Relaxed structures from a DFT study of the (41-53) twin boundary in WC-type WC

They can include metastable forms and reference structures, such as a clean host or a free molecule. Learned potentials proposed many of the starting structures, and made any amorphous part.

One form of the boundary (50 C and 50 W atoms), relaxed in r2SCAN:
100
Lattice="5.7872 0 0 0.5801 7.5683 0 0 0 24.3072" pbc="T T T"
C 3.271 7.138 0.111
W 1.107 6.805 0.355
C 0.492 1.424 0.596
W 4.117 1.081 0.827
C 4.081 3.264 1.075
W 1.92 2.939 1.315
C 1.883 5.111 1.545
W 5.511 4.785 1.775
C 5.47 6.977 2.02
W 3.301 6.627 2.237
C 2.694 1.239 2.496
W 0.528 0.926 2.734
C 0.497 3.118 3.015
W 4.132 2.741 3.218
C 4.09 4.959 3.39
W 1.917 4.63 3.696
C 1.848 6.795 3.854
W 5.559 6.468 4.144
C 4.933 1.056 4.483
W 2.636 0.68 4.574
C 2.678 2.917 4.807
W 0.581 2.63 5.162
W 4.062 4.507 5.455
C 0.448 4.824 5.627
C 4.072 6.606 5.658
W 3.858 2.102 6.442
C 4.454 7.552 6.65
W 0.247 0.314 6.732
C 0.96 5.719 6.754
W 3.009 5.984 7.354
C 3.192 3.826 7.508
W 5.316 4.088 7.773
C 5.324 1.917 8.036
W 1.675 2.295 8.23
C 1.648 0.119 8.434
W 3.843 0.427 8.735
C 4.486 5.801 8.958
W 0.842 6.146 9.148
C 0.926 3.953 9.414
W 3.078 4.302 9.645
C 3.089 2.11 9.897
W 5.264 2.441 10.146
C 5.291 0.251 10.372
W 1.658 0.598 10.602
C 2.277 5.982 10.83
W 4.45 6.312 11.089
C 4.485 4.132 11.323
W 0.862 4.47 11.558
C 0.899 2.282 11.796
W 3.057 2.617 12.035
C 3.096 0.43 12.265
W 5.261 0.764 12.508
C 5.875 6.145 12.749
W 2.25 6.487 12.98
C 2.286 4.304 13.229
W 4.447 4.629 13.468
C 4.484 2.457 13.699
W 0.857 2.784 13.928
C 0.897 0.591 14.174
W 3.066 0.941 14.391
C 3.674 6.33 14.65
W 5.84 6.642 14.888
C 5.87 4.45 15.168
W 2.235 4.827 15.371
C 2.277 2.609 15.544
W 4.45 2.938 15.85
C 4.52 0.774 16.008
W 0.808 1.1 16.298
C 1.434 6.512 16.637
W 3.731 6.888 16.728
C 3.689 4.651 16.961
W 5.786 4.938 17.316
W 2.305 3.062 17.609
C 2.295 0.962 17.812
C 5.919 2.744 17.78
W 2.51 5.466 18.596
C 1.913 0.016 18.803
C 5.407 1.85 18.908
W 6.12 7.254 18.885
W 3.359 1.584 19.508
C 3.176 3.742 19.662
W 1.051 3.481 19.927
C 1.043 5.651 20.189
W 4.693 5.273 20.384
C 4.72 7.449 20.588
W 2.524 7.142 20.888
C 1.881 1.767 21.111
W 5.525 1.422 21.302
C 5.441 3.616 21.568
W 3.289 3.266 21.799
C 3.278 5.459 22.051
W 1.104 5.127 22.3
C 1.076 7.317 22.525
W 4.709 6.97 22.755
C 4.09 1.586 22.983
W 1.918 1.256 23.242
C 1.882 3.436 23.477
W 5.505 3.098 23.712
C 5.468 5.287 23.95
W 3.31 4.951 24.188

One form of the boundary (50 C and 50 W atoms), relaxed in r2SCAN:
100
Lattice="5.7872 0 0 0.5801 7.5683 0 0 0 24.4521" pbc="T T T"
C 4.272 6.223 0.122
W 2.112 5.884 0.352
C 1.495 0.498 0.587
W 5.117 0.161 0.828
C 5.086 2.349 1.063
W 2.922 2.011 1.302
C 2.883 4.202 1.537
W 0.728 3.875 1.78
C 0.684 6.054 2.034
W 4.307 5.721 2.271
C 3.688 0.319 2.517
W 2.111 7.551 2.721
C 1.493 2.167 2.936
W 5.114 1.843 3.19
C 5.112 4.057 3.451
W 2.941 3.686 3.672
C 2.875 5.901 3.884
W 0.786 5.574 4.185
C 0.017 0.157 4.38
W 4.258 7.367 4.701
C 3.729 2.018 4.815
W 1.455 1.582 5.012
C 1.478 3.749 5.168
W 5.219 3.597 5.529
C 5.253 5.747 5.982
C 2.788 0.84 6.629
W 2.84 3.101 6.591
W 4.968 1.194 6.803
C 5.746 6.626 7.026
W 2.06 6.9 7.32
C 2.2 4.781 7.666
W 4.285 5.034 7.824
C 4.342 2.836 8.137
W 0.673 3.202 8.335
C 0.676 0.998 8.481
W 2.859 1.343 8.792
C 3.461 6.732 8.992
W 5.645 7.065 9.201
C 5.69 4.871 9.49
W 2.064 5.224 9.734
C 2.098 3.021 9.978
W 4.267 3.358 10.227
C 4.289 1.173 10.435
W 0.66 1.509 10.674
C 1.279 6.91 10.904
W 3.444 7.237 11.151
C 3.485 5.052 11.393
W 5.645 5.392 11.631
C 5.685 3.2 11.873
W 2.055 3.531 12.111
C 2.095 1.345 12.348
W 4.256 1.685 12.578
C 4.872 7.071 12.813
W 1.25 7.407 13.054
C 1.281 5.219 13.289
W 3.446 5.557 13.528
C 3.484 3.366 13.763
W 5.64 3.694 14.006
C 5.684 1.515 14.26
W 2.06 1.848 14.497
C 2.68 7.249 14.743
W 4.256 0.017 14.947
C 4.875 5.401 15.162
W 1.254 5.726 15.416
C 1.255 3.511 15.677
W 3.427 3.883 15.898
C 3.493 1.668 16.11
W 5.581 1.994 16.411
C 6.351 7.411 16.607
W 2.109 0.201 16.927
C 2.638 5.55 17.041
W 4.913 5.986 17.238
C 4.889 3.819 17.394
W 1.148 3.972 17.755
C 1.114 1.821 18.208
W 3.527 4.467 18.817
C 3.58 6.728 18.855
W 1.399 6.375 19.029
C 0.621 0.942 19.252
W 4.307 0.668 19.546
C 4.168 2.787 19.892
W 2.083 2.535 20.05
C 2.025 4.733 20.364
W 5.694 4.366 20.561
C 5.692 6.57 20.707
W 3.508 6.225 21.018
C 2.906 0.837 21.218
W 0.722 0.504 21.427
C 0.677 2.697 21.716
W 4.303 2.344 21.96
C 4.269 4.547 22.204
W 2.1 4.211 22.453
C 2.078 6.396 22.661
W 5.707 6.059 22.9
C 5.088 0.659 23.13
W 2.923 0.332 23.377
C 2.883 2.517 23.619
W 0.723 2.177 23.857
C 0.682 4.369 24.099
W 4.312 4.037 24.337

One form of the boundary (102 C and 102 W atoms), relaxed in r2SCAN:
204
Lattice="6.3673 7.5683 0 -5.2071 7.5683 0 0 0 24.932" pbc="T T T"
C -1.431 6.203 -0.002
C 4.347 6.198 0.021
W -3.593 5.862 0.246
W 2.188 5.86 0.246
C -3.638 8.047 0.472
C 2.151 8.045 0.482
W -0.006 7.71 0.709
W 5.769 7.71 0.721
C -0.626 2.33 0.96
C -0.043 9.899 0.958
W -2.213 9.56 1.192
W 3.58 9.558 1.199
C -2.822 4.175 1.433
C 2.958 4.175 1.445
W 0.804 3.851 1.679
W 1.381 11.419 1.678
C 0.77 6.023 1.926
C 1.338 13.593 1.907
W -1.382 5.693 2.128
W 4.37 5.701 2.173
C -1.431 7.889 2.368
C 4.345 7.872 2.423
W -3.617 7.534 2.592
W 2.2 7.533 2.616
C 1.571 2.149 2.845
C 2.161 9.717 2.855
W -0.604 1.826 3.1
W -0.004 9.403 3.092
C -0.602 4.034 3.36
C -0.046 11.593 3.375
W 3.007 3.665 3.599
W 3.597 11.216 3.559
C -2.825 5.864 3.709
C 2.965 5.892 3.786
W 1.364 13.11 4.049
W 0.859 5.551 4.088
C 0.096 0.125 4.241
C 0.747 7.704 4.225
W -1.349 7.373 4.46
W 4.371 7.349 4.643
C 4.434 9.54 4.846
C -1.407 9.554 4.779
W -3.696 9.131 4.898
W 2.111 9.133 4.957
C 1.527 3.773 5.103
C 2.142 11.372 5.126
W -0.509 3.546 5.484
W 0.034 11.149 5.502
W -2.839 5.413 5.751
C -0.632 5.737 5.869
C -2.788 7.54 5.952
C 0.019 13.297 6.037
W -2.438 10.724 6.61
C 3.322 8.341 6.662
W 3.367 10.568 6.718
C -2.441 8.557 6.897
W -0.264 8.845 6.935
W 5.481 8.788 6.925
C -0.118 6.635 6.951
C 0.477 14.229 7.068
W 1.956 6.935 7.412
W -3.84 6.938 7.618
C 2.126 4.803 7.756
C 2.685 12.324 7.752
W 4.228 5.056 7.893
W -1.553 5.011 8.019
C -1.528 2.837 8.278
C -0.958 10.447 8.25
W 0.603 3.24 8.442
W 1.166 10.792 8.451
C 1.179 8.58 8.591
C 0.571 1.073 8.662
W 3.353 8.92 8.918
W -2.431 8.956 8.953
C 3.382 6.741 9.101
C -2.371 6.748 9.182
W -0.218 7.087 9.325
W 5.542 7.088 9.35
C -0.14 4.889 9.632
C 0.399 12.466 9.601
W 1.998 5.247 9.847
W 2.573 12.806 9.864
C 2.013 3.056 10.11
C 2.596 10.605 10.104
W -1.019 10.958 10.349
W -1.6 3.372 10.362
C -0.985 8.76 10.57
C 4.785 8.76 10.573
W 0.578 1.54 10.816
W 1.162 9.099 10.796
C -4.589 6.926 11.04
C 1.199 6.926 11.023
W -2.413 7.256 11.295
W 3.365 7.255 11.277
C -2.378 5.07 11.53
C 3.406 5.076 11.517
W -0.216 5.41 11.764
W 0.361 12.98 11.758
C -0.178 3.223 12.011
C 0.398 10.791 11.999
W 1.98 3.556 12.247
W 2.555 11.124 12.238
C -3.186 8.939 12.487
C 2.591 8.934 12.464
W -1.028 9.277 12.712
W 4.753 9.275 12.712
C -0.991 7.091 12.948
C 4.799 7.09 12.938
W -4.608 7.427 13.187
W 1.167 7.426 13.175
C 1.203 5.237 13.425
C 1.786 12.806 13.426
W -2.42 5.578 13.665
W 3.373 5.576 13.658
C -1.798 10.961 13.911
C 3.982 10.962 13.899
W -0.22 3.717 14.144
W 0.356 11.286 14.145
C -0.178 1.544 14.373
C 0.39 9.113 14.392
W -3.21 9.436 14.639
W 2.542 9.444 14.595
C 2.591 7.248 14.834
C -3.185 7.265 14.889
W -1.04 7.604 15.082
W 4.777 7.603 15.058
C -1.001 5.42 15.321
C -0.411 12.987 15.311
W 1.164 5.733 15.558
W 1.765 13.311 15.566
C 1.206 3.544 15.841
C 1.762 11.103 15.826
W -2.437 3.921 16.025
W -1.847 11.472 16.065
C 3.986 9.272 16.175
C -1.804 9.245 16.252
W -0.204 2.027 16.515
W 0.301 9.586 16.554
C 0.413 7.433 16.691
C 1.064 15.012 16.707
W 2.509 7.764 16.926
W -3.211 7.787 17.109
C 2.567 5.583 17.245
C -3.273 5.596 17.312
W -0.951 6.003 17.423
W 4.857 6.005 17.364
C -0.982 3.764 17.592
C -0.367 11.364 17.569
W 1.126 3.987 17.968
W 1.669 11.591 17.95
W 3.999 9.723 18.217
C 1.793 9.4 18.335
C 3.948 7.596 18.418
C 1.142 1.84 18.503
W 3.598 4.413 19.076
C -2.162 6.795 19.128
W -2.207 4.569 19.184
W -4.321 6.349 19.391
W 1.424 6.292 19.401
C 3.601 6.579 19.363
C 1.278 8.501 19.417
C 0.683 0.908 19.534
W -0.795 8.202 19.878
W 5 8.198 20.084
C -1.525 2.813 20.218
C -0.966 10.334 20.222
W -3.068 10.08 20.359
W 2.713 10.126 20.485
C 2.118 4.69 20.716
C 2.688 12.3 20.744
W -0.005 4.344 20.917
W 0.558 11.897 20.908
C -0.019 6.557 21.057
C 0.59 14.064 21.128
W -2.193 6.217 21.384
W 3.592 6.18 21.419
C -2.222 8.396 21.567
C 3.531 8.389 21.648
W -4.382 8.049 21.816
W 1.378 8.05 21.791
C 0.761 2.671 22.067
C 1.301 10.248 22.098
W -1.413 2.331 22.33
W -0.838 9.89 22.313
C -1.436 4.531 22.57
C -0.853 12.081 22.576
W 2.179 4.179 22.815
W 2.76 11.764 22.828
C -3.625 6.377 23.039
C 2.145 6.377 23.036
W -0.002 6.038 23.262
W 0.582 13.597 23.282
C -0.039 8.211 23.489
C 5.749 8.211 23.507
W -2.205 7.882 23.743
W 3.573 7.881 23.761
C -2.246 10.061 23.983
C 3.539 10.067 23.996
W 0.8 2.157 24.224
W 1.376 9.727 24.23
C 0.762 4.345 24.465
C 1.338 11.914 24.477
W -1.395 4.013 24.704
W -0.82 11.58 24.713

One form of the boundary (50 C and 50 W atoms), relaxed in r2SCAN:
100
Lattice="5.7872 0 0 0.5801 7.5683 0 0 0 24.2331" pbc="T T T"
W 3.299 5.068 0.115
C 3.261 7.248 0.347
W 1.1 6.916 0.59
C 0.484 1.534 0.827
W 4.11 1.192 1.05
C 4.075 3.389 1.298
W 1.909 3.053 1.539
C 1.872 5.229 1.791
W 5.503 4.914 2.022
C 5.459 7.088 2.269
W 3.294 6.735 2.486
C 2.674 1.36 2.678
W 0.511 1.034 2.969
C 0.508 3.234 3.219
W 4.133 2.862 3.395
C 4.085 5.103 3.673
W 1.918 4.751 3.956
C 1.829 6.903 4.13
W 5.525 6.613 4.475
C 4.87 1.231 4.63
W 2.694 0.777 4.756
C 2.72 3.008 4.963
W 0.573 2.745 5.369
W 4.076 4.517 5.705
C 0.432 4.884 5.885
C 1.698 1.456 6.461
C 4.449 7.281 6.495
W 3.86 1.977 6.639
W 0.212 0.161 6.995
C 0.993 5.611 7.076
W 3.032 5.868 7.518
C 3.207 3.713 7.729
W 5.315 3.995 7.98
C 5.31 1.811 8.246
W 1.685 2.166 8.427
C 2.268 7.559 8.671
W 3.868 0.299 8.896
C 4.494 5.695 9.143
W 0.858 6.034 9.35
C 0.934 3.849 9.619
W 3.091 4.187 9.841
C 3.105 1.987 10.09
W 5.269 2.328 10.344
C 5.295 0.139 10.564
W 1.673 0.483 10.798
C 2.292 5.867 11.031
W 4.456 6.202 11.278
C 4.498 4.019 11.517
W 0.872 4.352 11.754
C 0.91 2.166 11.998
W 3.068 2.501 12.232
C 3.106 0.321 12.463
W 5.267 0.652 12.706
C 5.883 6.035 12.944
W 2.258 6.376 13.166
C 2.292 4.179 13.414
W 4.458 4.515 13.655
C 4.495 2.339 13.908
W 0.864 2.654 14.139
C 0.908 0.48 14.385
W 3.074 0.833 14.603
C 3.693 6.209 14.794
W 5.856 6.534 15.086
C 5.859 4.334 15.336
W 2.235 4.706 15.511
C 2.283 2.466 15.79
W 4.449 2.817 16.073
C 4.539 0.665 16.247
W 0.842 0.955 16.591
C 1.497 6.337 16.746
W 3.674 6.791 16.872
C 3.647 4.561 17.079
W 5.794 4.823 17.485
W 2.291 3.052 17.822
C 5.935 2.685 18.001
C 1.918 0.287 18.612
C 4.67 6.112 18.577
W 2.507 5.591 18.755
W 6.156 7.407 19.111
C 5.374 1.958 19.192
W 3.335 1.7 19.635
C 3.16 3.855 19.846
W 1.052 3.574 20.097
C 1.057 5.757 20.362
W 4.682 5.402 20.544
C 4.099 0.01 20.787
W 2.499 7.269 21.012
C 1.873 1.874 21.26
W 5.509 1.534 21.466
C 5.434 3.72 21.735
W 3.277 3.381 21.957
C 3.262 5.581 22.207
W 1.099 5.241 22.46
C 1.073 7.43 22.68
W 4.695 7.085 22.915
C 4.076 1.702 23.148
W 1.912 1.366 23.395
C 1.87 3.55 23.633
W 5.495 3.216 23.871
C 5.457 5.403 24.115

The cleaved cell (50 C and 50 W atoms, net moment 0.9 μB), relaxed in r2SCAN:
100
Lattice="5.7872 0 0 0.5801 7.5683 0 0 0 37.2331" pbc="T T F"
C 1.661 1.456 6.842
W 3.515 1.863 7.055
C 4.484 7.454 7.317
W 0.205 0.119 7.561
C 0.975 5.61 7.778
W 3.051 5.86 7.992
C 3.248 3.708 8.183
W 5.303 4.011 8.438
C 5.312 1.837 8.716
W 1.669 2.16 8.923
C 2.281 7.534 9.196
W 3.875 0.322 9.413
C 4.487 5.673 9.624
W 0.882 6.036 9.867
C 0.913 3.847 10.1
W 3.085 4.182 10.332
C 3.101 2.006 10.588
W 5.275 2.337 10.826
C 5.31 0.157 11.072
W 1.677 0.483 11.313
C 2.309 5.865 11.538
W 4.46 6.199 11.778
C 4.5 4.022 12.011
W 0.872 4.355 12.253
C 0.913 2.174 12.497
W 3.071 2.505 12.727
C 3.114 0.324 12.968
W 5.273 0.656 13.206
C 5.888 6.035 13.443
W 2.265 6.379 13.668
C 2.296 4.181 13.913
W 4.464 4.518 14.152
C 4.499 2.343 14.405
W 0.869 2.659 14.638
C 0.914 0.484 14.885
W 3.08 0.837 15.104
C 3.7 6.211 15.295
W 5.863 6.537 15.584
C 5.866 4.337 15.835
W 2.242 4.71 16.01
C 2.288 2.471 16.288
W 4.455 2.822 16.571
C 4.545 0.668 16.746
W 0.849 0.959 17.089
C 1.504 6.341 17.244
W 3.68 6.796 17.371
C 3.653 4.564 17.578
W 5.8 4.827 17.985
W 2.299 3.055 18.322
C 5.941 2.688 18.5
C 1.925 0.29 19.111
C 4.678 6.117 19.076
W 2.516 5.594 19.255
W 6.164 7.411 19.612
C 5.382 1.961 19.692
W 3.344 1.703 20.134
C 3.168 3.858 20.346
W 1.059 3.577 20.595
C 1.065 5.761 20.86
W 4.691 5.405 21.043
C 4.108 0.013 21.287
W 2.508 7.273 21.511
C 1.882 1.877 21.76
W 5.518 1.537 21.966
C 5.44 3.723 22.234
W 3.284 3.385 22.457
C 3.269 5.586 22.708
W 1.107 5.243 22.957
C 1.082 7.433 23.179
W 4.703 7.09 23.415
C 4.085 1.705 23.649
W 1.921 1.37 23.896
C 1.875 3.554 24.134
W 5.503 3.22 24.369
C 5.462 5.404 24.606
W 3.307 5.073 24.849
C 3.271 7.255 25.085
W 1.108 6.916 25.316
C 0.49 1.536 25.554
W 4.119 1.197 25.789
C 4.078 3.387 26.031
W 1.916 3.057 26.275
C 1.875 5.238 26.517
W 5.505 4.906 26.744
C 5.475 7.082 26.993
W 3.303 6.748 27.233
C 2.684 1.356 27.487
W 0.523 1.025 27.687
C 0.487 3.22 27.939
W 4.101 2.875 28.152
C 4.079 5.08 28.435
W 1.891 4.764 28.676
C 1.917 6.967 28.87
W 5.528 6.609 29.119
C 4.884 1.195 29.371
W 2.738 0.871 29.535
C 2.644 3.024 29.838
W 0.472 2.75 29.963
C 6.124 4.838 30.158
W 4.169 4.443 30.391

The cleaved cell (50 C and 50 W atoms, net moment 1.8 μB), relaxed in r2SCAN:
100
Lattice="5.7872 0 0 0.5801 7.5683 0 0 0 37.2331" pbc="T T F"
C 2.102 0.791 6.849
W 3.814 1.796 7.048
W 0.301 0.135 7.394
C 0.928 5.657 7.621
W 3.028 5.916 7.858
C 3.214 3.671 8.014
W 5.279 4.042 8.288
C 5.346 1.849 8.537
W 1.715 2.163 8.752
C 2.291 7.542 9.101
W 3.882 0.344 9.313
C 4.476 5.718 9.46
W 0.878 6.059 9.728
C 0.912 3.86 9.933
W 3.08 4.203 10.174
C 3.096 2.015 10.445
W 5.283 2.356 10.677
C 5.307 0.167 10.936
W 1.677 0.505 11.18
C 2.304 5.88 11.395
W 4.459 6.212 11.637
C 4.495 4.038 11.856
W 0.873 4.372 12.105
C 0.91 2.193 12.349
W 3.07 2.526 12.583
C 3.114 0.34 12.827
W 5.27 0.671 13.065
C 5.885 6.05 13.3
W 2.263 6.393 13.526
C 2.294 4.197 13.767
W 4.461 4.533 14.009
C 4.497 2.36 14.26
W 0.867 2.675 14.494
C 0.911 0.499 14.742
W 3.078 0.853 14.96
C 3.697 6.226 15.152
W 5.86 6.553 15.442
C 5.862 4.352 15.691
W 2.239 4.724 15.868
C 2.285 2.486 16.144
W 4.452 2.837 16.428
C 4.542 0.683 16.603
W 0.846 0.974 16.947
C 1.5 6.355 17.102
W 3.677 6.81 17.229
C 3.651 4.578 17.435
W 5.797 4.842 17.844
W 2.296 3.07 18.18
C 5.938 2.701 18.356
C 4.676 6.133 18.933
C 1.925 0.306 18.966
W 2.515 5.607 19.113
C 5.38 1.974 19.549
W 6.163 7.426 19.47
W 3.342 1.717 19.992
C 3.167 3.872 20.203
W 1.058 3.59 20.453
C 1.064 5.775 20.718
W 4.689 5.42 20.901
C 4.107 0.028 21.145
W 2.506 7.287 21.369
C 1.881 1.891 21.617
W 5.516 1.552 21.825
C 5.44 3.737 22.092
W 3.283 3.399 22.315
C 3.269 5.6 22.565
W 1.105 5.256 22.815
C 1.08 7.447 23.035
W 4.702 7.103 23.273
C 4.084 1.72 23.507
W 1.92 1.383 23.752
C 1.876 3.568 23.991
W 5.502 3.232 24.231
C 5.463 5.419 24.465
W 3.306 5.084 24.707
C 3.268 7.27 24.937
W 1.107 6.932 25.173
C 0.495 1.552 25.412
W 4.117 1.212 25.651
C 4.078 3.399 25.889
W 1.918 3.066 26.131
C 1.874 5.249 26.373
W 5.503 4.918 26.604
C 5.475 7.105 26.852
W 3.303 6.768 27.078
C 2.697 1.371 27.33
W 0.529 1.034 27.547
C 0.492 3.236 27.798
W 4.098 2.883 28.03
C 4.066 5.072 28.256
W 1.895 4.768 28.521
C 1.894 6.973 28.686
W 5.528 6.601 28.993
C 4.917 1.238 29.225
W 2.737 0.852 29.445
C 2.643 3.069 29.702
W 0.539 2.734 29.821
C 6.07 4.781 30.006
W 4.103 4.678 30.319
C 3.838 6.618 30.384
